Relaxed point defects in Al7BN8 (Cm)

Each is one defect in a periodic cell, named by the atoms that it adds and removes. Nearby atoms may have rearranged, and its site needn't be the most stable one. Unless it was free, the lattice is the bulk crystal's, which may come from another functional.

One interstitial As atom (Al42AsB6N48, charge +4, atomic moments summing to 0.7 μB), loosely relaxed in r2SCAN:
97
Lattice="9.7652 0 0.0056 4.8826 -9.1364 0.0028 -0.0178 0 -10.5572" pbc="T T T"
Al 4.863 -9.133 -10.553
Al 4.99 -6.113 -10.506
Al 9.758 -6.095 -10.518
N 12.885 -6.051 -10.489
Al 4.824 -3.122 -10.523
Al 9.965 -3.025 -10.533
N 7.975 -2.94 -10.549
N 3.158 -0.026 -10.519
Al 9.86 -9.047 -10.446
N 10.429 -1.487 -9.68
N 5.467 -7.655 -9.606
Al 7.35 -7.692 -9.603
N 10.399 -7.566 -9.572
Al 12.27 -7.527 -9.554
Al 7.355 -4.666 -9.594
Al 2.446 -4.59 -9.594
N 5.501 -4.556 -9.6
N 10.306 -4.576 -9.602
N 5.592 -1.557 -9.634
Al 2.508 -1.513 -9.649
As 7.247 -2.144 -8.976
N 8.194 -0.994 -8.128
Al 10.013 -1.431 -7.889
N 7.935 -7.792 -7.779
Al 4.939 -7.604 -7.819
Al 9.839 -7.623 -7.806
N 2.998 -4.678 -7.774
Al 4.886 -4.643 -7.836
Al 9.838 -4.566 -7.803
N 3.029 -1.443 -7.806
N 12.796 -7.373 -7.728
N 7.884 -4.523 -7.712
Al 4.881 -1.529 -7.748
N 5.754 -9.093 -6.964
N 5.536 -6.102 -6.955
N 10.574 -6.088 -6.977
B 12.215 -6.064 -6.966
Al 2.463 -3.057 -6.962
N 5.713 -3.132 -6.957
N 10.374 -3.005 -7.01
N 5.556 -0.031 -6.976
B 7.34 -9.101 -6.938
Al 12.261 -8.97 -6.923
Al 7.36 -6.226 -6.928
B 7.181 -3.544 -6.724
N 12.738 -6.086 -5.369
N 7.825 -3.181 -5.42
N 2.994 -0.032 -5.384
Al 9.758 -3.079 -5.283
N 8.02 -6.179 -5.231
Al 4.866 -6.112 -5.24
Al 9.893 -6.121 -5.231
N 3.121 -3.058 -5.247
Al 4.969 -3.081 -5.188
Al 0.124 -0.021 -5.229
Al 4.885 -0.017 -5.249
N 8.005 -0.043 -5.207
Al 12.248 -7.632 -4.372
Al 2.487 -4.542 -4.361
Al 2.468 -1.574 -4.372
Al 7.376 -1.587 -4.365
N 10.36 -1.585 -4.364
N 10.379 -7.668 -4.317
N 5.483 -7.608 -4.328
Al 7.362 -7.649 -4.335
Al 7.378 -4.736 -4.333
N 5.509 -4.611 -4.301
N 10.373 -4.564 -4.349
N 5.503 -1.526 -4.341
Al 4.99 -7.624 -2.558
Al 9.789 -7.573 -2.579
Al 9.896 -4.63 -2.577
N 7.99 -1.845 -2.576
Al 9.86 -1.598 -2.588
Al 4.903 -1.548 -2.624
N 7.902 -7.574 -2.475
N 12.803 -7.562 -2.535
N 7.984 -4.954 -2.524
Al 4.964 -4.566 -2.544
N 3.075 -4.38 -2.503
N 3.038 -1.666 -2.507
Al 7.441 -3.435 -1.822
N 10.687 -9.105 -1.676
B 7.355 -6.215 -1.705
N 5.719 -6.098 -1.696
N 10.451 -6.122 -1.671
B 2.476 -3.056 -1.723
N 10.624 -3.094 -1.724
Al 2.466 -0.057 -1.677
N 0.621 -0.044 -1.728
B 12.168 -8.444 -1.586
Al 12.276 -5.94 -1.649
N 5.642 -2.968 -1.634
Al 7.05 -1.334 -0.971
N 12.751 -8.924 -0.309
N 7.879 -6.139 -0.086
N 2.997 -3.06 -0.1
